Relaxed point defects in TiIn4O8 (R3)

Each is one defect in a periodic cell, named by the atoms that it adds and removes. Nearby atoms may have rearranged, and its site needn't be the most stable one. Unless it was free, the lattice is the bulk crystal's, which may come from another functional.

One O vacancy (In24O47Ti6, charge +2), loosely relaxed in r2SCAN:
77
Lattice="7.0344 -4.0613 5.8832 -7.0344 -4.0613 5.8832 0 -8.1226 -5.8832" pbc="T T T"
In 0.007 -4.075 -2.942
O 1.56 -9.293 -2.366
O -1.799 -8.905 -2.428
O 0.231 -6.143 -2.419
O -3.612 -10.383 -0.821
O 3.765 -10.092 -0.833
O -0.205 -3.843 -0.828
O 1.922 -7.284 -0.544
O -1.608 -6.885 -0.481
O -0.299 -10.092 -0.365
In -2.035 -8.984 -0.28
In 1.796 -9.405 -0.153
In 0.269 -5.887 -0.182
Ti 1.513 -2.833 -0.105
In -3.519 -6.083 0.052
In 5.488 -9.428 0.218
In -1.691 -2.694 0.186
O 1.999 -4.625 0.566
O 1.999 -11.559 0.653
O -3.628 -8.303 0.945
O -5.329 -10.883 1.03
O 4.943 -11.371 1.075
O 0.309 -2.181 1.076
O 1.859 -9.276 1.923
O 0.084 -5.93 1.89
O -0.226 -12.017 2.113
O 3.447 -6.352 2.114
O -3.336 -5.933 2.178
O -3.212 -12.2 2.294
O 5.115 -8.867 2.292
O -1.929 -3.309 2.299
In 0.208 -14.061 2.747
Ti 1.543 -10.98 2.791
Ti 1.7 -5.371 2.81
In 4.999 -4.956 2.766
In 3.506 -14.133 2.909
Ti -3.406 -7.915 2.881
In 3.423 -2.093 2.924
In -5.029 -11.269 3.109
In 5.218 -10.892 3.137
In 3.206 -8.208 3.142
In -1.52 -5.274 3.111
In -0.21 -2.213 3.137
In -1.683 -11.108 3.284
O 1.955 -12.74 3.574
O -3.339 -9.75 3.569
O 2.999 -4.106 3.562
O -4.997 -7.563 3.66
O 3.159 -10.424 3.809
O 0.382 -4.202 3.76
O 0.237 -10.33 3.949
O -2.021 -7.314 3.912
O 1.729 -6.749 3.985
O -5.23 -5.225 4.832
O 5.11 -5.036 4.847
O 0.067 -14.096 4.862
O 3.852 -8.095 5.243
O -1.946 -4.802 5.226
O -1.892 -11.52 5.359
Ti 1.647 -13.574 5.735
Ti 3.778 -3.965 5.741
In -3.487 -10.085 5.873
In 0.04 -4.099 5.87
In -1.819 -6.854 6.037
In -3.832 -4.18 6.037
In -0.169 -10.318 6.061
In 2.004 -7.176 6.052
O 1.605 -9.283 6.406
O -1.785 -8.921 6.389
O 0.193 -6.177 6.397
O 0.597 -12.318 6.702
O -3.864 -6.352 6.676
O 3.44 -5.649 6.675
O -0.234 -10.148 8.323
O 1.845 -7.27 8.323
O -1.65 -6.908 8.325
In 1.725 -9.329 8.654

One O vacancy (In24O47Ti6, charge +1, atomic moments summing to 0.6 μB), loosely relaxed in r2SCAN:
77
Lattice="7.0344 -4.0613 5.8832 -7.0344 -4.0613 5.8832 0 -8.1226 -5.8832" pbc="T T T"
O 1.585 -9.294 -2.389
O 0.216 -6.145 -2.408
O -1.796 -8.919 -2.338
O -3.614 -10.386 -0.792
O 3.786 -10.097 -0.83
O -0.207 -3.85 -0.822
O 1.907 -7.3 -0.534
O -0.223 -10.147 -0.433
O -1.62 -6.913 -0.441
In 1.811 -9.42 -0.163
In 0.253 -5.908 -0.175
Ti 3.806 -12.084 -0.124
In -1.99 -9.05 -0.09
Ti 1.512 -2.83 -0.099
In -3.543 -6.109 0.048
In -3.821 -12.294 0.168
In 5.498 -9.376 0.197
In -1.692 -2.709 0.201
O 2.041 -11.585 0.647
O 1.991 -4.633 0.567
O -3.791 -8.229 0.904
O -5.345 -10.87 1.038
O 4.972 -11.365 1.082
O 0.311 -2.188 1.088
O 1.872 -9.286 1.912
O 0.091 -5.95 1.899
O -0.179 -12.028 2.112
O 3.449 -6.366 2.093
O -3.342 -5.916 2.182
O -3.209 -12.19 2.286
O 5.099 -8.873 2.29
O -1.916 -3.312 2.316
In 0.212 -14.05 2.76
Ti 1.552 -10.984 2.797
Ti 1.711 -5.375 2.801
In 4.99 -4.957 2.761
In 7.021 -8.141 2.94
Ti -3.445 -7.908 2.851
In 3.455 -2.072 2.922
In 3.523 -14.126 2.954
In -5.036 -11.27 3.109
In -1.675 -10.893 3.09
In 3.205 -8.216 3.144
In -1.518 -5.287 3.109
In 5.218 -10.919 3.163
In -0.204 -2.211 3.162
O 3.012 -4.1 3.539
O 1.962 -12.743 3.615
O -3.464 -9.712 3.589
O -5.029 -7.515 3.642
O 3.172 -10.425 3.8
O 0.395 -4.226 3.75
O 0.286 -10.29 3.94
O -2.048 -7.332 3.897
O 1.759 -6.744 3.995
O -5.238 -5.21 4.849
O 5.109 -5.059 4.846
O 0.072 -14.121 4.865
O -1.888 -11.48 5.222
O -1.936 -4.818 5.223
O 3.852 -8.109 5.254
Ti 1.651 -13.564 5.738
In -3.49 -10.097 5.844
In 0.065 -4.119 5.87
In -0.184 -10.321 6.032
In -1.817 -6.863 6.025
In 2.023 -7.177 6.07
O 1.588 -9.28 6.413
O -1.794 -8.924 6.384
O 0.201 -6.196 6.393
O 0.499 -12.328 6.688
O -3.86 -6.362 6.671
O 3.469 -5.657 6.706
O -0.25 -10.147 8.318
O 1.857 -7.263 8.335
O -1.637 -6.914 8.318
In 1.711 -9.323 8.663

One Ti vacancy (In24O48Ti5, charge -4), relaxed in r2SCAN:
77
Lattice="7.0344 -4.0613 5.8832 -7.0344 -4.0613 5.8832 0 -8.1226 -5.8832" pbc="T T T"
In 0.041 -4.113 -2.882
O 1.602 -9.268 -2.468
O -1.826 -8.916 -2.424
O 0.192 -6.216 -2.419
O -3.624 -10.456 -0.856
O 3.786 -10.06 -0.84
O -0.332 -3.987 -0.753
O -0.207 -10.167 -0.655
O -1.659 -6.894 -0.494
O 1.819 -7.361 -0.437
In 1.754 -9.453 -0.207
In -2.059 -9.03 -0.159
In 0.213 -5.973 -0.164
In -0.016 -12.177 -0.005
In -3.826 -12.28 0.22
In 5.51 -9.342 0.207
O -4.083 -8.134 0.243
In -1.721 -2.759 0.232
O 2.029 -11.619 0.483
O 1.958 -4.635 0.665
O 4.942 -11.34 1.048
O 0.242 -2.184 1.006
O -5.276 -10.784 1.073
O -1.381 -9.277 1.68
O 1.879 -9.342 1.869
O 0.121 -5.999 1.89
O -0.193 -11.946 2.143
O 3.431 -6.39 2.103
O -3.321 -5.726 2.098
O -3.15 -12.192 2.282
O 5.084 -8.863 2.332
O -1.886 -3.365 2.345
In 0.232 -13.995 2.764
Ti 1.483 -10.969 2.842
Ti 1.666 -5.369 2.785
In 4.986 -4.967 2.774
In -5.222 -5.396 2.865
In -3.508 -2.039 2.935
In 3.487 -2.038 2.904
In -4.978 -11.226 3.136
In -1.741 -10.631 3.098
In 3.169 -8.228 3.14
In -0.189 -2.242 3.077
In 5.171 -10.913 3.154
In -1.551 -5.522 3.155
O 1.99 -12.755 3.453
O 3.059 -4.077 3.541
O 0.433 -4.266 3.735
O 3.154 -10.383 3.777
O -3.581 -9.847 3.799
O -5.232 -7.396 3.887
O 1.776 -6.738 4.007
O 0.354 -10.321 4.069
O -1.454 -7.295 4.131
O 0.06 -14.028 4.835
O -5.26 -5.095 4.934
O 5.093 -5.101 4.851
O -1.878 -11.462 5.277
O 3.79 -8.098 5.253
O -1.952 -4.724 5.285
Ti 1.711 -13.489 5.728
Ti -5.498 -6.939 5.696
Ti 3.776 -3.966 5.714
In -3.53 -10.082 5.852
In 3.453 -10.161 5.953
In -1.783 -6.858 6.049
In -0.223 -10.347 6.129
In 1.968 -7.198 6.092
O 1.524 -9.271 6.433
O -1.826 -8.95 6.496
O 0.25 -6.09 6.476
O -3.854 -6.38 6.668
O 3.463 -5.672 6.7
O 0.39 -12.37 6.763
O -1.612 -6.904 8.336
O -0.255 -10.151 8.389
O 1.827 -7.324 8.354

One Ti vacancy (In24O48Ti5, charge -3, atomic moments summing to 0.8 μB), relaxed in r2SCAN:
77
Lattice="7.0344 -4.0613 5.8832 -7.0344 -4.0613 5.8832 0 -8.1226 -5.8832" pbc="T T T"
In 0.038 -4.11 -2.88
O 1.594 -9.271 -2.441
O -1.825 -8.908 -2.412
O 0.196 -6.212 -2.413
O -3.593 -10.459 -0.841
O 3.788 -10.067 -0.842
O -0.329 -3.976 -0.752
O -0.251 -10.152 -0.577
O -1.655 -6.89 -0.477
O 1.822 -7.36 -0.438
In 1.76 -9.454 -0.199
In 0.22 -5.962 -0.166
Ti -5.33 -9.433 -0.142
In -2.071 -9.003 -0.15
In -3.581 -6.096 0.077
In -3.834 -12.292 0.202
In 5.514 -9.362 0.215
O -4.067 -8.142 0.249
In -1.718 -2.74 0.223
O 2.017 -11.615 0.48
O 1.967 -4.637 0.66
O 0.246 -2.185 1.017
O 4.935 -11.345 1.059
O -5.275 -10.794 1.074
O -1.412 -9.21 1.774
O 1.861 -9.337 1.88
O 0.118 -5.973 1.89
O -0.212 -11.946 2.116
O 3.437 -6.384 2.104
O -3.315 -5.76 2.121
O -3.154 -12.201 2.266
O 5.084 -8.866 2.336
O -1.897 -3.342 2.34
In 0.222 -14.008 2.757
Ti 1.5 -10.973 2.845
Ti 1.682 -5.358 2.78
In 4.989 -4.963 2.766
In 3.52 -14.208 2.939
In -5.227 -5.395 2.863
In 3.475 -2.046 2.903
In -4.977 -11.22 3.14
In -1.73 -10.723 3.137
In 3.171 -8.224 3.142
In -1.54 -5.424 3.109
In -0.2 -2.212 3.091
In 5.176 -10.906 3.16
O 1.98 -12.76 3.444
O 3.045 -4.078 3.532
O 0.413 -4.235 3.729
O 3.15 -10.386 3.781
O -3.543 -9.86 3.791
O -5.229 -7.399 3.885
O 1.77 -6.725 4.004
O 0.34 -10.352 4.063
O -1.331 -7.29 4.059
O 0.066 -14.027 4.831
O 5.088 -5.086 4.844
O -5.274 -5.098 4.929
O -1.954 -4.792 5.242
O -1.877 -11.48 5.301
O 3.792 -8.097 5.255
Ti -5.509 -6.941 5.692
Ti 3.777 -3.965 5.718
In -3.531 -10.097 5.853
In -0.008 -4.077 5.859
In -1.805 -6.87 6.035
In -0.214 -10.358 6.132
In 1.976 -7.198 6.091
O 1.531 -9.275 6.435
O 0.218 -6.124 6.444
O -1.821 -8.937 6.458
O -3.845 -6.385 6.652
O 3.457 -5.666 6.699
O 0.401 -12.379 6.767
O 1.827 -7.318 8.347
O -1.622 -6.907 8.327
O -0.262 -10.151 8.374

One In vacancy (In23O48Ti6, charge -3), loosely relaxed in r2SCAN:
77
Lattice="7.0344 -4.0613 5.8832 -7.0344 -4.0613 5.8832 0 -8.1226 -5.8832" pbc="T T T"
In -3.51 -10.141 -2.927
O 1.58 -9.319 -2.378
O -1.804 -8.924 -2.405
O 0.208 -6.195 -2.329
O -3.707 -10.264 -0.84
O 3.84 -10.095 -0.836
O -0.176 -3.881 -0.798
O -0.251 -10.133 -0.486
O 1.893 -7.347 -0.462
O -1.645 -6.939 -0.462
In 1.815 -9.452 -0.206
In -2.079 -9.079 -0.145
In 0.238 -5.944 -0.133
Ti -5.289 -9.559 -0.019
In -1.661 -2.71 0.19
O 2.032 -11.59 0.481
O -4.004 -8.143 0.722
O 1.914 -4.756 0.747
O 4.975 -11.353 1.062
O 0.245 -2.136 1.118
O -5.492 -10.7 1.243
O 1.892 -9.291 1.863
O -1.891 -9.156 1.922
O 0.044 -6.039 1.947
O -0.201 -11.948 2.067
O 3.528 -6.379 2.133
O -3.265 -5.975 2.119
O 5.117 -8.892 2.322
O -1.914 -3.347 2.305
O -3.152 -12.184 2.58
In 0.263 -14.011 2.731
Ti 1.722 -5.342 2.737
Ti 1.517 -10.968 2.753
Ti -3.258 -8.042 2.783
In -5.254 -5.375 2.776
In -6.967 -8.18 2.947
In 3.224 -8.222 3.135
In -1.52 -5.319 3.137
O 2.023 -12.694 3.221
In -4.976 -11.291 3.155
In -1.692 -10.856 3.157
In 5.22 -10.922 3.156
In -0.215 -2.207 3.156
O -4.988 -7.551 3.464
O 3.073 -4.08 3.509
O 0.484 -4.196 3.683
O 3.167 -10.396 3.773
O -3.572 -9.697 3.794
O 0.318 -10.34 3.999
O -2.078 -7.326 3.975
O 1.793 -6.754 3.966
O 0.152 -14.036 4.807
O -5.53 -5.317 4.793
O 5.127 -5.058 4.831
O -1.815 -4.826 5.144
O -1.917 -11.436 5.307
O 3.874 -8.117 5.26
Ti 3.816 -3.952 5.717
Ti -5.509 -6.762 5.803
In 0.022 -4.102 5.83
In 3.455 -10.197 5.896
In -3.515 -10.063 5.903
In -1.875 -6.748 6.038
In -1.464 -13.418 6.064
In -0.203 -10.326 6.083
In 2.035 -7.176 6.053
O 1.583 -9.269 6.401
O -1.781 -8.859 6.396
O 0.239 -6.178 6.406
O 0.376 -12.313 6.697
O -3.892 -6.515 6.685
O 3.494 -5.665 6.679
O -0.264 -10.153 8.322
O 1.874 -7.333 8.309
O -1.598 -6.867 8.321
In -2.001 -8.974 8.63
In -3.56 -6.076 8.755

One In vacancy (In23O48Ti6, charge -2, atomic moments summing to 0.9 μB), loosely relaxed in r2SCAN:
77
Lattice="7.0344 -4.0613 5.8832 -7.0344 -4.0613 5.8832 0 -8.1226 -5.8832" pbc="T T T"
In -3.513 -10.14 -2.918
O 1.583 -9.318 -2.381
O -1.807 -8.924 -2.404
O 0.205 -6.191 -2.336
O -3.709 -10.272 -0.833
O 3.829 -10.088 -0.827
O -0.173 -3.88 -0.805
O -0.255 -10.13 -0.49
O 1.883 -7.31 -0.457
O -1.652 -6.943 -0.461
In 1.804 -9.442 -0.199
In 0.206 -5.955 -0.174
Ti 3.804 -12.072 -0.145
In -2.087 -9.085 -0.144
Ti -5.295 -9.57 -0.027
In -1.69 -2.71 0.194
O 2.022 -11.587 0.484
O -4.008 -8.148 0.738
O 1.972 -4.625 0.769
O 4.971 -11.354 1.065
O 0.225 -2.116 1.091
O -5.514 -10.706 1.238
O 1.892 -9.279 1.864
O -1.902 -9.164 1.924
O 0.13 -5.972 1.888
O -0.209 -11.952 2.075
O 3.51 -6.359 2.136
O -3.247 -5.987 2.121
O 5.12 -8.886 2.32
O -1.91 -3.353 2.307
O -3.162 -12.195 2.541
In 0.258 -14.011 2.733
Ti 1.516 -10.968 2.756
Ti -3.25 -8.043 2.778
In -5.233 -5.37 2.78
Ti 1.75 -5.326 2.825
In -6.955 -8.182 2.921
In -4.977 -11.29 3.139
In 3.227 -8.224 3.132
In -1.5 -5.319 3.128
In -0.217 -2.198 3.147
O 2.018 -12.693 3.224
In -1.695 -10.865 3.154
In 5.208 -10.924 3.15
O -4.989 -7.525 3.511
O 3.062 -4.068 3.524
O 0.459 -4.199 3.707
O 3.165 -10.395 3.771
O -3.577 -9.696 3.799
O -2.027 -7.337 3.943
O 0.316 -10.334 3.996
O 1.788 -6.742 3.995
O 0.144 -14.051 4.802
O -5.459 -5.247 4.822
O 5.11 -5.062 4.829
O -1.837 -4.865 5.159
O -1.913 -11.449 5.295
O 3.87 -8.12 5.256
Ti -5.597 -6.744 5.72
In -0.006 -4.096 5.849
In 3.446 -10.208 5.893
In -3.491 -10.088 5.902
In -1.821 -6.792 6.012
In -1.462 -13.427 6.061
In -0.188 -10.335 6.076
In 2.039 -7.184 6.078
O 1.59 -9.272 6.411
O -1.774 -8.882 6.4
O 0.25 -6.175 6.413
O 0.377 -12.316 6.687
O -3.93 -6.694 6.658
O 3.489 -5.666 6.691
O -0.241 -10.147 8.335
O 1.874 -7.337 8.321
O -1.619 -6.87 8.295
In -1.981 -8.98 8.636
In -3.551 -6.072 8.779

One interstitial O atom (In24O49Ti6, charge -2), loosely relaxed in r2SCAN:
79
Lattice="7.0344 -4.0613 5.8832 -7.0344 -4.0613 5.8832 0 -8.1226 -5.8832" pbc="T T T"
O 1.575 -9.277 -2.484
O 0.169 -6.162 -2.46
O -1.753 -8.901 -2.392
O -0.261 -3.834 -0.881
O -3.557 -10.392 -0.828
O 3.843 -10.067 -0.838
O 1.838 -7.365 -0.553
O -0.273 -10.165 -0.503
O -1.678 -6.896 -0.526
O 2.03 -11.677 -0.288
In 1.786 -9.491 -0.257
In 0.195 -5.924 -0.284
In -2.018 -9.002 -0.18
In -3.847 -12.259 0.147
Ti 3.806 -12.032 0.15
O 1.933 -4.658 0.415
O -4.004 -8.128 0.726
O 5.37 -11.31 0.973
O -5.259 -10.838 1.026
O 0.295 -2.225 1.007
O 1.843 -9.414 1.824
O 0.01 -5.966 1.775
O -1.896 -9.121 1.897
O 3.147 -11.82 1.987
O 3.388 -6.431 2.02
O -0.015 -11.996 2.068
O -3.317 -5.962 2.161
O -3.125 -12.162 2.285
O 5.034 -8.835 2.285
O -1.953 -3.293 2.29
Ti 1.639 -5.362 2.665
In 4.898 -4.95 2.739
In 0.2 -14.046 2.786
Ti -3.288 -8.032 2.771
In 3.48 -13.984 2.917
Ti 1.675 -11.012 2.901
In 7.015 -8.14 2.909
In 3.47 -2.035 2.923
In 5.087 -10.912 3.043
O 2.894 -4.059 2.954
In -5.05 -11.247 3.078
In -1.599 -10.833 3.089
In 3.131 -8.212 3.113
In -1.554 -5.273 3.075
In -0.217 -2.224 3.094
O -5.048 -7.502 3.531
O 0.303 -4.272 3.631
O -3.594 -9.722 3.696
O 1.924 -12.72 3.937
O 3.106 -10.235 3.933
O 1.716 -6.733 3.935
O 0.282 -10.272 4.022
O -2.09 -7.287 3.953
O 0.087 -14.125 4.849
O -5.254 -5.185 4.815
O 4.936 -4.996 4.806
O -1.92 -11.457 5.2
O 3.838 -8.076 5.235
O -1.951 -4.802 5.222
Ti 1.696 -13.443 5.74
Ti -5.516 -6.915 5.685
In -3.538 -10.138 5.811
In 0.043 -4.127 5.798
In -1.487 -13.412 6.049
In 3.478 -10.111 5.958
In 2.001 -7.146 6.023
In -1.86 -6.85 6.037
In 5.315 -6.736 6.025
In -0.219 -10.291 6.051
O -1.857 -8.915 6.386
O 0.17 -6.193 6.388
O 1.552 -9.221 6.456
O -3.889 -6.316 6.626
O 0.386 -12.312 6.683
O 3.477 -5.772 6.66
O -0.315 -10.11 8.329
O -1.644 -6.891 8.302
O 1.845 -7.231 8.353
In 1.717 -9.356 8.646

One interstitial O atom (In24O49Ti6, charge -1, atomic moments summing to 0.9 μB), loosely relaxed in r2SCAN:
79
Lattice="7.0344 -4.0613 5.8832 -7.0344 -4.0613 5.8832 0 -8.1226 -5.8832" pbc="T T T"
O 1.583 -9.284 -2.481
O 0.182 -6.166 -2.45
O -1.735 -8.915 -2.389
O -0.261 -3.846 -0.883
O -3.567 -10.386 -0.832
O 3.827 -10.088 -0.836
O -0.265 -10.164 -0.507
O 1.848 -7.362 -0.549
O -1.677 -6.895 -0.514
In 1.781 -9.48 -0.26
In 0.207 -5.924 -0.264
O 1.995 -11.686 -0.183
In -2.009 -9.008 -0.179
In -3.858 -12.262 0.143
Ti 3.767 -12.069 0.079
O 1.93 -4.654 0.448
O -4.022 -8.132 0.686
O 5.34 -11.32 0.976
O -5.276 -10.809 1.021
O 0.286 -2.213 1
O 1.849 -9.416 1.823
O 0.021 -5.984 1.792
O -1.906 -9.112 1.893
O 3.348 -11.755 1.973
O 3.405 -6.429 2.019
O -0.032 -11.966 2.069
O -3.315 -5.97 2.159
O -3.144 -12.157 2.266
O 5.042 -8.873 2.289
O -1.943 -3.305 2.275
Ti 1.645 -5.375 2.676
In 4.912 -4.942 2.735
In 0.215 -14.036 2.775
Ti -3.286 -8.027 2.779
In 3.518 -14.043 2.918
Ti 1.613 -10.941 2.925
In 3.473 -2.033 2.909
O 2.915 -4.069 3.025
In -5.041 -11.251 3.083
In 5.138 -10.912 3.111
In -1.632 -10.83 3.07
In 3.156 -8.207 3.111
In -1.546 -5.285 3.072
In -0.205 -2.23 3.088
O -5.045 -7.497 3.536
O 0.313 -4.275 3.638
O -3.601 -9.721 3.694
O 1.921 -12.74 3.787
O 3.083 -10.251 3.934
O 1.727 -6.745 3.936
O 0.288 -10.247 4.021
O -2.095 -7.295 3.958
O 0.081 -14.095 4.85
O -5.266 -5.18 4.822
O 4.949 -5.004 4.82
O -1.913 -11.437 5.179
O 3.829 -8.08 5.24
O -1.974 -4.802 5.205
Ti 1.71 -13.446 5.728
Ti -5.524 -6.91 5.685
In -3.541 -10.12 5.81
In -0.006 -4.123 5.802
In -1.508 -13.377 6.031
In 3.471 -10.113 5.963
In 1.974 -7.168 6.023
In -1.861 -6.842 6.041
In 5.314 -6.758 6.025
In -0.234 -10.287 6.072
O -1.856 -8.905 6.386
O 0.165 -6.179 6.386
O 1.542 -9.236 6.455
O -3.895 -6.323 6.624
O 0.375 -12.31 6.673
O 3.437 -5.764 6.661
O -0.318 -10.118 8.337
O 1.852 -7.247 8.349
O -1.638 -6.882 8.309
In 1.713 -9.363 8.651
In -0.005 -12.206 8.788

One interstitial In atom (In25O48Ti6, charge +3), loosely relaxed in r2SCAN:
79
Lattice="7.0344 -4.0613 5.8832 -7.0344 -4.0613 5.8832 0 -8.1226 -5.8832" pbc="T T T"
O 1.608 -9.327 -2.403
O -1.801 -8.952 -2.403
O 0.226 -6.186 -2.408
O -3.602 -10.418 -0.822
O 3.776 -10.158 -0.82
O -0.142 -3.891 -0.826
O -0.21 -10.199 -0.502
O 1.89 -7.322 -0.508
O -1.647 -6.939 -0.507
In 1.807 -9.438 -0.187
In -1.998 -9.068 -0.19
In 0.225 -5.953 -0.19
Ti -5.35 -9.517 -0.118
Ti 1.512 -2.832 -0.11
In 5.543 -9.406 0.154
In -1.67 -2.736 0.155
O 2.041 -11.516 0.798
O -3.912 -8.234 0.789
O 1.905 -4.712 0.786
O 5.05 -11.414 1.054
O -5.321 -10.88 1.051
O 0.314 -2.168 1.052
O -1.653 -9.119 1.908
O 1.684 -9.111 1.908
O 0.003 -6.222 1.907
O -0.197 -12.056 2.143
O 3.489 -6.387 2.137
O -3.264 -6.024 2.141
O -3.216 -12.216 2.258
O 5.143 -8.916 2.253
O -1.896 -3.329 2.258
Ti 1.58 -11.103 2.715
Ti -3.326 -8.032 2.707
In -5.257 -5.355 2.741
Ti 1.779 -5.321 2.706
In 5.062 -4.995 2.738
In 3.533 -14.182 2.919
In -6.97 -8.188 2.914
In 0.012 -8.152 2.891
In 3.47 -2.089 2.916
In -5.028 -11.292 3.126
In -1.725 -10.955 3.105
In 5.247 -10.949 3.126
In 3.307 -8.256 3.104
In -1.551 -5.247 3.108
In -0.187 -2.223 3.126
O -4.933 -7.573 3.539
O 2.986 -4.162 3.533
O 1.978 -12.726 3.556
O 3.152 -10.417 3.686
O -3.514 -9.74 3.684
O 0.4 -4.304 3.685
O 0.247 -10.127 3.879
O -1.811 -7.367 3.88
O 1.603 -6.963 3.879
O 0.124 -14.139 4.825
O -5.22 -5.27 4.824
O 5.128 -5.06 4.825
O -1.887 -11.509 5.222
O 3.866 -8.117 5.221
O -1.947 -4.833 5.224
Ti 3.874 -3.989 5.775
In 3.48 -10.204 5.864
In -3.501 -10.128 5.864
In 0.056 -4.128 5.867
In -0.181 -10.366 6.026
In 2.024 -7.212 6.025
In -1.813 -6.88 6.025
In -3.84 -4.196 6.039
O 1.608 -9.32 6.376
O -1.796 -8.952 6.374
O 0.221 -6.194 6.371
O 0.461 -12.366 6.656
O -3.865 -6.433 6.662
O 3.441 -5.66 6.661
O -0.208 -10.187 8.304
O 1.88 -7.321 8.305
O -1.646 -6.949 8.301
In 0.216 -5.991 8.623

One interstitial In atom (In25O48Ti6, charge +1), loosely relaxed in r2SCAN:
79
Lattice="7.0344 -4.0613 5.8832 -7.0344 -4.0613 5.8832 0 -8.1226 -5.8832" pbc="T T T"
In 3.5 -10.155 -2.856
In -1.776 -6.835 -2.7
In -0.2 -10.367 -2.6
O -1.787 -8.907 -2.373
O 0.257 -6.174 -2.399
O 1.592 -9.292 -2.308
O 0.246 -3.837 -0.874
O -3.628 -10.468 -0.811
O 3.752 -10.052 -0.73
O 1.925 -7.319 -0.454
O -1.659 -6.806 -0.471
O -0.256 -10.15 -0.408
Ti -5.35 -9.563 -0.158
In -2.037 -9.026 -0.174
In 0.339 -5.976 -0.206
In 1.756 -9.404 -0.106
Ti 3.75 -12.009 -0.047
In 0.055 -12.217 0.107
Ti 1.636 -2.884 0.057
In -3.844 -12.323 0.219
In 5.547 -9.411 0.21
O -3.959 -8.265 0.595
O 2 -11.513 0.73
O 2.066 -4.693 0.799
In -1.901 -4.375 0.854
O 4.987 -11.402 1.133
O -5.334 -10.918 1.067
O 0.508 -2.112 1.246
O -0.115 -5.617 1.814
O -1.86 -9.181 1.895
O -3.077 -5.832 1.928
O 1.739 -9.236 1.955
O -0.21 -12.063 2.194
O 3.524 -6.372 2.153
O 5.133 -8.883 2.326
O -3.197 -12.169 2.351
In -5.206 -5.375 2.743
In 5.007 -4.936 2.735
Ti 1.506 -10.997 2.786
Ti -3.175 -8.084 2.752
Ti 1.719 -5.27 2.797
O -1.96 -3.413 2.802
In 3.524 -14.126 2.926
In -6.919 -8.171 2.886
In -5 -11.275 3.144
In 3.184 -8.23 3.062
O -4.891 -7.5 3.065
In -1.669 -10.872 3.156
In -1.458 -5.406 3.462
O 1.938 -12.83 3.573
O 3.17 -10.561 3.627
O 2.996 -4.084 3.564
O -3.556 -9.704 3.774
O 1.674 -6.734 3.886
O 0.436 -4.271 3.889
O 0.329 -10.353 4.027
O -2.113 -7.302 4.061
O 5.258 -4.512 4.747
O -5.16 -5.374 4.847
O 0.088 -14.216 4.878
O 3.612 -8.324 5.152
O -1.908 -11.507 5.256
O -1.913 -4.823 5.463
In 3.17 -10.399 5.732
In 5.807 -6.086 5.84
In -3.463 -10.126 5.908
In 2.004 -7.199 5.994
In -0.234 -10.387 6.102
In -1.774 -6.876 6.168
O -1.771 -8.936 6.415
O 0.251 -6.196 6.422
O 1.501 -9.323 6.458
O 0.419 -12.399 6.645
O 3.478 -5.617 6.606
O -3.773 -6.379 6.792
O 1.937 -7.35 8.283
O -0.27 -10.162 8.418
O -1.608 -6.886 8.363
In 0.276 -5.992 8.681

One interstitial In atom (In25O48Ti6, charge +2, atomic moments summing to 0.8 μB), loosely relaxed in r2SCAN:
79
Lattice="7.0344 -4.0613 5.8832 -7.0344 -4.0613 5.8832 0 -8.1226 -5.8832" pbc="T T T"
In 3.5 -10.156 -2.92
In 0.044 -4.08 -2.896
In -1.773 -6.831 -2.691
O 1.618 -9.31 -2.349
O -1.743 -8.909 -2.33
O 0.265 -6.164 -2.349
O -3.575 -10.422 -0.792
O 3.793 -10.078 -0.774
O -0.326 -3.789 -0.728
O 2.014 -7.405 -0.493
O -0.23 -10.168 -0.42
O -1.678 -6.756 -0.406
In 0.46 -6.094 -0.216
Ti 3.794 -11.957 -0.052
Ti -5.35 -9.522 -0.129
In 1.793 -9.462 -0.133
In -2.006 -9.026 -0.111
In 0.059 -12.231 0.083
In -3.846 -12.287 0.21
In 5.556 -9.371 0.22
O 1.994 -4.696 0.535
O 2.058 -11.61 0.674
O -4 -8.248 0.719
In -1.801 -4.701 0.688
O 5.029 -11.393 1.141
O -5.338 -10.899 1.06
O 0.506 -2.146 1.168
O -0.096 -5.73 1.793
O 1.753 -9.289 1.934
O -1.849 -9.099 1.963
O -3.175 -5.933 2.023
O 3.448 -6.37 2.103
O -0.177 -12.032 2.183
O -3.173 -12.176 2.304
O 5.12 -8.874 2.32
O -1.865 -3.381 2.4
In 4.981 -4.946 2.713
In 0.271 -14.1 2.804
Ti 1.501 -11.008 2.817
Ti -3.235 -8.058 2.815
In -5.236 -5.343 2.783
Ti 1.7 -5.327 2.801
In 3.566 -14.123 2.944
In -4.988 -11.294 3.115
In -1.66 -10.856 3.139
In 3.183 -8.238 3.082
In -0.153 -2.251 3.232
In -1.505 -5.359 3.43
O 2.945 -4.085 3.436
O 1.984 -12.786 3.618
O -4.985 -7.504 3.589
O 3.193 -10.492 3.655
O -3.562 -9.734 3.735
O 0.388 -4.286 3.85
O 1.714 -6.737 3.947
O 0.374 -10.35 4.067
O -2.125 -7.292 4.063
O 5.206 -4.581 4.723
O 0.088 -14.137 4.88
O -5.209 -5.23 4.863
O -1.879 -11.491 5.23
O 3.722 -8.26 5.213
O -1.929 -4.808 5.415
In 3.069 -10.427 5.73
Ti -5.372 -6.942 5.771
In -3.438 -10.124 5.865
In 5.757 -6.011 6.009
In -0.229 -10.375 6.129
In 2.074 -7.165 6.058
In -1.753 -6.872 6.145
O -1.777 -8.934 6.418
O 0.269 -6.185 6.438
O 1.504 -9.271 6.475
O 3.651 -5.668 6.629
O 0.434 -12.375 6.723
O -3.825 -6.415 6.7
O 1.952 -7.305 8.324
O -1.623 -6.878 8.331
O -0.26 -10.149 8.408
